Relaxed structures: Fm-3m Be2C(111) on F-43m InP(111)B

7 cells of Be2C(111) on 4 of InP(111)B, with [3-1-2] along [10-1]; the film is strained by +2.9% and +2.9% in the plane and −0.7% along its normal. The learned potential PET-MAD placed the film on the substrate, for up to three pairs of terminations. DFT then relaxed up to 6 Å on each side of the interface, with the rest of the substrate held and the rest of the film rigid, and the same atoms of each slab alone.

The interface (112 Be, 56 C, 28 In and 28 P atoms), relaxed in r2SCAN+rVV10:
224
Lattice="8.3241 0 0 -4.162 7.2089 0 0 0 56" pbc="T T F"
In 4.173 2.575 7.24
In -2.222 5.916 7.239
In 2.248 5.921 7.238
P 0.015 0.289 7.355
P -1.818 3.456 7.354
P 1.844 3.461 7.351
P 0.013 7.205 7.423
In 0.009 0.018 9.943
In -2.058 3.595 9.943
In 2.071 3.595 9.941
In 0.01 7.208 10.033
P 2.083 1.206 10.831
P 6.259 1.204 10.832
P 0.007 4.796 10.831
P 4.169 4.805 10.812
In 2.081 1.202 13.372
In 6.243 1.202 13.372
In 0 4.806 13.372
In 4.162 4.806 13.372
P 0 2.403 14.221
P 4.162 2.403 14.221
P -2.081 6.007 14.221
P 2.081 6.007 14.221
In 0 2.403 16.77
In 4.162 2.403 16.77
In -2.081 6.007 16.77
In 2.081 6.007 16.77
P 0 0 17.619
P 4.162 0 17.619
P -2.081 3.604 17.619
P 2.081 3.604 17.619
In 0 0 20.168
In 4.162 0 20.168
In -2.081 3.604 20.168
In 2.081 3.604 20.168
P 2.081 1.202 21.018
P 6.243 1.202 21.018
P 0 4.806 21.018
P 4.162 4.806 21.018
In 2.081 1.202 23.567
In 6.243 1.202 23.567
In 0 4.806 23.567
In 4.162 4.806 23.567
P 4.156 2.392 24.32
P -0.014 2.415 24.383
P 2.094 6.013 24.434
P -2.085 6.004 24.502
In 4.248 2.345 26.813
In -0.166 2.479 26.913
In 2.233 6.137 26.984
In -2.115 5.964 27.101
P 2.063 3.591 27.626
P 0.065 7.181 27.927
P 0.039 0.205 28.003
P 6.094 3.535 27.997
In 2.56 1.517 29.542
Be 1.977 3.912 29.694
Be -0.411 0.742 30.214
Be 5.626 2.957 30.188
Be 0.762 6.997 30.229
Be 0.065 3.873 30.59
Be -2.191 5.917 30.58
Be 3.327 5.028 30.652
C 6.112 1.133 30.917
C 0.719 2.219 30.935
C 3.756 3.294 30.898
C 1.43 5.196 30.851
C 3.161 0.016 31.036
C -1.583 4.255 31.055
C 4.399 6.306 31.054
Be 4.356 1.493 31.508
Be -1.088 2.458 31.538
Be 1.344 0.462 31.621
Be 5.031 4.537 31.634
Be -0.393 5.621 31.582
Be 2.583 6.731 31.555
Be 2.011 3.415 31.672
Be 3.155 0.136 32.843
Be 6.1 1.141 32.806
Be 3.772 3.192 32.841
Be 1.415 5.24 32.82
Be 0.752 2.166 32.85
Be -1.557 4.219 32.869
Be 4.35 6.284 32.864
C 4.346 1.497 33.441
C 2.556 6.625 33.446
C 1.373 0.468 33.477
C -0.999 2.499 33.459
C 1.979 3.534 33.465
C 4.949 4.56 33.482
C -0.375 5.602 33.461
Be -0.419 0.8 34.087
Be 2.567 1.823 34.091
Be 5.543 2.85 34.091
Be 0.197 3.889 34.092
Be 3.172 4.912 34.093
Be -2.185 5.945 34.085
Be 0.79 6.963 34.079
Be 1.381 0.45 35.312
Be 4.354 1.48 35.312
Be -0.997 2.51 35.312
Be 1.976 3.54 35.312
Be 4.949 4.57 35.312
Be -0.403 5.599 35.312
Be 2.57 6.629 35.312
C -0.403 0.794 35.94
C 2.57 1.824 35.94
C 5.543 2.853 35.94
C 0.192 3.883 35.94
C 3.165 4.913 35.94
C -2.187 5.943 35.94
C 0.786 6.973 35.94
Be 3.165 0.107 36.568
Be 6.138 1.137 36.568
Be 0.786 2.166 36.568
Be 3.759 3.196 36.568
Be -1.592 4.226 36.568
Be 1.381 5.256 36.568
Be 4.354 6.286 36.568
Be -0.403 0.793 37.792
Be 2.57 1.823 37.792
Be 5.543 2.853 37.792
Be 0.192 3.883 37.792
Be 3.165 4.913 37.792
Be -2.186 5.943 37.792
Be 0.787 6.973 37.792
C 3.165 0.107 38.42
C 6.138 1.137 38.42
C 0.786 2.167 38.42
C 3.759 3.197 38.42
C -1.592 4.227 38.42
C 1.381 5.256 38.42
C 4.354 6.286 38.42
Be 1.381 0.45 39.048
Be 4.354 1.48 39.048
Be -0.998 2.51 39.048
Be 1.975 3.539 39.048
Be 4.948 4.569 39.048
Be -0.403 5.599 39.048
Be 2.57 6.629 39.048
Be 3.165 0.107 40.273
Be 6.138 1.137 40.273
Be 0.786 2.167 40.273
Be 3.759 3.196 40.273
Be -1.592 4.226 40.273
Be 1.381 5.256 40.273
Be 4.354 6.286 40.273
C 1.381 0.451 40.9
C 4.354 1.48 40.9
C -0.997 2.51 40.9
C 1.975 3.54 40.9
C 4.948 4.57 40.9
C -0.403 5.6 40.9
C 2.57 6.63 40.9
Be -0.403 0.793 41.528
Be 2.57 1.823 41.528
Be 5.543 2.853 41.528
Be 0.192 3.883 41.528
Be 3.165 4.913 41.528
Be -2.187 5.942 41.528
Be 0.786 6.972 41.528
Be 1.381 0.45 42.753
Be 4.354 1.48 42.753
Be -0.997 2.51 42.753
Be 1.976 3.54 42.753
Be 4.949 4.57 42.753
Be -0.403 5.599 42.753
Be 2.57 6.629 42.753
C -0.403 0.794 43.381
C 2.57 1.824 43.381
C 5.543 2.853 43.381
C 0.192 3.883 43.381
C 3.165 4.913 43.381
C -2.187 5.943 43.381
C 0.786 6.973 43.381
Be 3.165 0.107 44.008
Be 6.138 1.137 44.008
Be 0.786 2.166 44.008
Be 3.759 3.196 44.008
Be -1.592 4.226 44.008
Be 1.381 5.256 44.008
Be 4.354 6.286 44.008
Be -0.403 0.794 45.227
Be 2.569 1.823 45.227
Be 5.542 2.853 45.227
Be 0.191 3.883 45.227
Be 3.164 4.913 45.227
Be -2.187 5.943 45.227
Be 0.786 6.973 45.227
C 3.164 0.106 45.843
C 6.136 1.136 45.843
C 0.785 2.166 45.843
C 3.758 3.196 45.843
C -1.593 4.226 45.843
C 1.38 5.256 45.843
C 4.353 6.285 45.843
Be 1.379 0.451 46.479
Be 4.352 1.48 46.479
Be -0.999 2.51 46.479
Be 1.974 3.54 46.479
Be 4.947 4.57 46.479
Be -0.404 5.6 46.479
Be 2.568 6.63 46.479
Be 3.162 0.107 47.717
Be 6.135 1.137 47.717
Be 0.784 2.166 47.717
Be 3.757 3.196 47.717
Be -1.594 4.226 47.717
Be 1.379 5.256 47.717
Be 4.352 6.286 47.717
C 1.379 0.45 48.341
C 4.352 1.48 48.341
C -0.999 2.51 48.341
C 1.973 3.54 48.341
C 4.946 4.569 48.341
C -0.405 5.599 48.341
C 2.568 6.629 48.341
Be -0.407 0.792 48.791
Be 2.565 1.822 48.791
Be 5.538 2.851 48.791
Be 0.187 3.881 48.791
Be 3.16 4.911 48.791
Be -2.191 5.941 48.791
Be 0.782 6.971 48.791

The strained slab of Fm-3m Be2C(111) alone (112 Be and 56 C atoms), relaxed in r2SCAN+rVV10:
168
Lattice="8.3241 0 0 -4.162 7.2089 0 0 0 32" pbc="T T F"
Be -0.411 0.81 6.84
Be 2.562 1.84 6.84
Be 5.535 2.87 6.84
Be 0.184 3.9 6.84
Be 3.157 4.929 6.84
Be -2.194 5.959 6.84
Be 0.779 6.989 6.84
C 3.157 0.124 7.291
C 6.13 1.153 7.291
C 0.778 2.183 7.291
C 3.751 3.213 7.291
C -1.6 4.243 7.291
C 1.373 5.273 7.291
C 4.346 6.303 7.291
Be 1.373 0.467 7.924
Be 4.346 1.497 7.924
Be -1.005 2.526 7.924
Be 1.968 3.556 7.924
Be 4.94 4.586 7.924
Be -0.411 5.616 7.924
Be 2.562 6.646 7.924
Be 3.157 0.123 9.187
Be 6.13 1.153 9.187
Be 0.778 2.183 9.187
Be 3.751 3.213 9.187
Be -1.6 4.243 9.187
Be 1.373 5.273 9.187
Be 4.346 6.302 9.187
C 1.373 0.467 9.8
C 4.346 1.496 9.8
C -1.005 2.526 9.8
C 1.968 3.556 9.8
C 4.94 4.586 9.8
C -0.411 5.616 9.8
C 2.562 6.646 9.8
Be -0.411 0.81 10.429
Be 2.562 1.84 10.429
Be 5.535 2.869 10.429
Be 0.184 3.899 10.429
Be 3.156 4.929 10.429
Be -2.195 5.959 10.429
Be 0.778 6.989 10.429
Be 1.373 0.466 11.652
Be 4.346 1.496 11.652
Be -1.005 2.526 11.652
Be 1.968 3.556 11.652
Be 4.94 4.586 11.652
Be -0.411 5.615 11.652
Be 2.562 6.645 11.652
C -0.411 0.81 12.279
C 2.562 1.84 12.279
C 5.535 2.87 12.279
C 0.184 3.899 12.279
C 3.156 4.929 12.279
C -2.195 5.959 12.279
C 0.778 6.989 12.279
Be 3.156 0.123 12.907
Be 6.129 1.153 12.907
Be 0.778 2.183 12.907
Be 3.751 3.212 12.907
Be -1.6 4.242 12.907
Be 1.373 5.272 12.907
Be 4.346 6.302 12.907
Be -0.411 0.81 14.132
Be 2.562 1.839 14.132
Be 5.535 2.869 14.132
Be 0.184 3.899 14.132
Be 3.157 4.929 14.132
Be -2.195 5.959 14.132
Be 0.778 6.989 14.132
C 3.156 0.123 14.76
C 6.129 1.153 14.76
C 0.778 2.183 14.76
C 3.751 3.213 14.76
C -1.6 4.243 14.76
C 1.373 5.272 14.76
C 4.346 6.302 14.76
Be 1.373 0.466 15.388
Be 4.346 1.496 15.388
Be -1.006 2.526 15.388
Be 1.967 3.556 15.388
Be 4.94 4.585 15.388
Be -0.411 5.615 15.388
Be 2.562 6.645 15.388
Be 3.157 0.123 16.612
Be 6.129 1.153 16.612
Be 0.778 2.183 16.612
Be 3.751 3.213 16.612
Be -1.6 4.242 16.612
Be 1.373 5.272 16.612
Be 4.346 6.302 16.612
C 1.373 0.467 17.24
C 4.346 1.496 17.24
C -1.006 2.526 17.24
C 1.967 3.556 17.24
C 4.94 4.586 17.24
C -0.411 5.616 17.24
C 2.562 6.646 17.24
Be -0.411 0.809 17.868
Be 2.562 1.839 17.868
Be 5.535 2.869 17.868
Be 0.184 3.899 17.868
Be 3.156 4.929 17.868
Be -2.195 5.959 17.868
Be 0.778 6.988 17.868
Be 1.373 0.466 19.093
Be 4.346 1.496 19.093
Be -1.005 2.526 19.093
Be 1.968 3.556 19.093
Be 4.94 4.586 19.093
Be -0.411 5.615 19.093
Be 2.562 6.645 19.093
C -0.411 0.81 19.72
C 2.562 1.84 19.72
C 5.535 2.87 19.72
C 0.184 3.899 19.72
C 3.156 4.929 19.72
C -2.195 5.959 19.72
C 0.778 6.989 19.72
Be 3.156 0.123 20.348
Be 6.129 1.153 20.348
Be 0.778 2.183 20.348
Be 3.751 3.212 20.348
Be -1.6 4.242 20.348
Be 1.373 5.272 20.348
Be 4.346 6.302 20.348
Be -0.412 0.81 21.567
Be 2.561 1.84 21.567
Be 5.534 2.869 21.567
Be 0.183 3.899 21.567
Be 3.156 4.929 21.567
Be -2.195 5.959 21.567
Be 0.777 6.989 21.567
C 3.155 0.123 22.182
C 6.128 1.153 22.182
C 0.777 2.182 22.182
C 3.75 3.212 22.182
C -1.601 4.242 22.182
C 1.372 5.272 22.182
C 4.345 6.302 22.182
Be 1.371 0.467 22.818
Be 4.344 1.497 22.818
Be -1.007 2.526 22.818
Be 1.966 3.556 22.818
Be 4.939 4.586 22.818
Be -0.413 5.616 22.818
Be 2.56 6.646 22.818
Be 3.154 0.123 24.056
Be 6.127 1.153 24.056
Be 0.776 2.182 24.056
Be 3.749 3.212 24.056
Be -1.602 4.242 24.056
Be 1.371 5.272 24.056
Be 4.343 6.302 24.056
C 1.371 0.466 24.68
C 4.344 1.496 24.68
C -1.008 2.526 24.68
C 1.965 3.556 24.68
C 4.938 4.586 24.68
C -0.413 5.615 24.68
C 2.56 6.645 24.68
Be -0.416 0.808 25.131
Be 2.557 1.838 25.131
Be 5.53 2.867 25.131
Be 0.179 3.897 25.131
Be 3.152 4.927 25.131
Be -2.199 5.957 25.131
Be 0.773 6.987 25.131

The interface (112 Be, 56 C, 28 In and 28 P atoms), relaxed in r2SCAN+rVV10:
224
Lattice="8.3241 0 0 -4.162 7.2089 0 0 0 57.6" pbc="T T F"
P -2.079 6.01 7.086
In -2.077 3.839 8.655
In -3.952 7.098 8.661
In -0.203 7.091 8.662
P 6.247 1.202 9.244
In 2.088 3.614 9.546
P 2.087 1.191 9.835
P -0.014 4.817 9.835
P 4.189 4.822 9.836
In 6.242 1.203 12.024
In 2.081 1.203 12.361
In 0.002 4.806 12.36
In 4.161 4.806 12.362
P 0 2.403 13.121
P 4.162 2.403 13.121
P -2.081 6.007 13.121
P 2.081 6.007 13.121
In 0 2.403 15.669
In 4.162 2.403 15.669
In -2.081 6.007 15.669
In 2.081 6.007 15.669
P 0 0 16.519
P 4.162 0 16.519
P -2.081 3.604 16.519
P 2.081 3.604 16.519
In 0 0 19.068
In 4.162 0 19.068
In -2.081 3.604 19.068
In 2.081 3.604 19.068
P 2.081 1.202 19.917
P 6.243 1.202 19.917
P 0 4.806 19.917
P 4.162 4.806 19.917
In 2.081 1.202 22.466
In 6.243 1.202 22.466
In 0 4.806 22.466
In 4.162 4.806 22.466
P 0 2.403 23.316
P 4.162 2.403 23.316
P -2.081 6.007 23.316
P 2.081 6.007 23.316
In 2.105 5.92 25.846
In -2.173 5.995 25.841
In -0.026 2.433 25.904
In 4.133 2.497 25.864
P -0.013 7.191 26.394
P 4.104 7.188 26.736
P -2.107 3.661 26.813
P 2.056 3.604 26.891
In 4.136 0.526 28.773
In 4.086 7.096 29.294
In -1.711 3.678 29.41
In 1.434 3.546 29.517
P 2.067 1.045 29.967
P 6.164 1.22 29.96
P 4.26 4.751 30.632
Be 2.55 0.55 32.004
Be 5.585 1.41 32.026
Be 3.118 3.434 32.172
Be -2.101 4.565 32.208
Be 0.155 2.482 32.309
Be 0.752 5.61 32.259
Be 3.704 6.697 32.268
C 4.353 4.924 32.546
C 1.365 3.864 32.721
C -0.996 5.938 32.712
C 0.716 0.8 32.786
C 3.753 1.831 32.753
C -1.582 2.871 32.768
C 1.958 6.923 32.785
Be 4.321 0.144 33.3
Be 4.975 3.095 33.308
Be 2.509 5.238 33.331
Be -2.724 6.375 33.292
Be 7.258 1.141 33.391
Be 1.964 2.115 33.372
Be -0.403 4.219 33.367
Be 0.735 0.785 34.615
Be 3.75 1.818 34.59
Be -1.598 2.869 34.62
Be 1.377 3.855 34.62
Be -0.998 5.947 34.584
Be 1.937 6.949 34.609
Be 4.356 4.899 34.662
C 4.333 0.099 35.232
C 7.294 1.134 35.25
C 1.957 2.154 35.237
C 4.934 3.213 35.209
C -0.403 4.226 35.238
C 2.582 5.228 35.209
C -2.807 6.263 35.2
Be 2.561 0.447 35.844
Be 5.53 1.465 35.85
Be 3.735 6.626 35.849
Be 0.176 2.501 35.863
Be 3.151 3.522 35.854
Be -2.187 4.571 35.851
Be 0.756 5.591 35.852
Be 4.339 0.099 37.077
Be 7.312 1.129 37.077
Be 1.961 2.158 37.077
Be 4.934 3.188 37.077
Be -0.418 4.218 37.077
Be 2.555 5.248 37.077
Be -2.796 6.278 37.077
C 2.555 0.442 37.705
C 5.528 1.472 37.705
C 0.177 2.502 37.705
C 3.15 3.532 37.705
C -2.201 4.562 37.705
C 0.772 5.591 37.705
C 3.744 6.621 37.705
Be 0.771 0.785 38.333
Be 3.744 1.815 38.333
Be -1.607 2.845 38.333
Be 1.366 3.875 38.333
Be 4.339 4.904 38.333
Be -1.012 5.934 38.333
Be 1.96 6.964 38.333
Be 2.555 0.442 39.558
Be 5.528 1.472 39.558
Be 0.177 2.502 39.558
Be 3.15 3.531 39.558
Be -2.201 4.561 39.558
Be 0.772 5.591 39.558
Be 3.745 6.621 39.558
C 0.771 0.786 40.185
C 3.744 1.815 40.185
C -1.607 2.845 40.185
C 1.366 3.875 40.185
C 4.339 4.905 40.185
C -1.012 5.935 40.185
C 1.961 6.965 40.185
Be 4.339 0.099 40.813
Be 7.312 1.128 40.813
Be 1.961 2.158 40.813
Be 4.933 3.188 40.813
Be -0.418 4.218 40.813
Be 2.555 5.248 40.813
Be -2.796 6.278 40.813
Be 0.772 0.785 42.038
Be 3.744 1.815 42.038
Be -1.607 2.845 42.038
Be 1.366 3.875 42.038
Be 4.339 4.905 42.038
Be -1.012 5.934 42.038
Be 1.961 6.964 42.038
C 4.339 0.099 42.666
C 7.312 1.129 42.666
C 1.961 2.159 42.666
C 4.934 3.189 42.666
C -0.418 4.218 42.666
C 2.555 5.248 42.666
C -2.796 6.278 42.666
Be 2.555 0.442 43.294
Be 5.528 1.472 43.294
Be 0.177 2.502 43.294
Be 3.15 3.531 43.294
Be -2.201 4.561 43.294
Be 0.771 5.591 43.294
Be 3.744 6.621 43.294
Be 4.339 0.099 44.518
Be 7.312 1.129 44.518
Be 1.961 2.158 44.518
Be 4.934 3.188 44.518
Be -0.418 4.218 44.518
Be 2.555 5.248 44.518
Be -2.796 6.278 44.518
C 2.555 0.442 45.146
C 5.528 1.472 45.146
C 0.177 2.502 45.146
C 3.15 3.532 45.146
C -2.201 4.562 45.146
C 0.772 5.591 45.146
C 3.744 6.621 45.146
Be 0.771 0.785 45.774
Be 3.744 1.815 45.774
Be -1.607 2.845 45.774
Be 1.366 3.875 45.774
Be 4.339 4.904 45.774
Be -1.012 5.934 45.774
Be 1.96 6.964 45.774
Be 2.554 0.442 46.993
Be 5.527 1.472 46.993
Be 0.176 2.502 46.993
Be 3.149 3.532 46.993
Be -2.202 4.561 46.993
Be 0.771 5.591 46.993
Be 3.744 6.621 46.993
C 0.77 0.785 47.608
C 3.743 1.815 47.608
C -1.608 2.845 47.608
C 1.365 3.874 47.608
C 4.338 4.904 47.608
C -1.013 5.934 47.608
C 1.96 6.964 47.608
Be 4.337 0.099 48.244
Be 7.31 1.129 48.244
Be 1.959 2.159 48.244
Be 4.932 3.189 48.244
Be -0.419 4.218 48.244
Be 2.554 5.248 48.244
Be -2.797 6.278 48.244
Be 0.769 0.785 49.482
Be 3.742 1.815 49.482
Be -1.609 2.845 49.482
Be 1.364 3.875 49.482
Be 4.337 4.904 49.482
Be -1.014 5.934 49.482
Be 1.958 6.964 49.482
C 4.337 0.099 50.106
C 7.31 1.129 50.106
C 1.959 2.158 50.106
C 4.931 3.188 50.106
C -0.42 4.218 50.106
C 2.553 5.248 50.106
C -2.798 6.278 50.106
Be 2.551 0.44 50.556
Be 5.524 1.47 50.556
Be 0.172 2.5 50.556
Be 3.145 3.53 50.556
Be -2.206 4.559 50.556
Be 0.767 5.589 50.556
Be 3.74 6.619 50.556
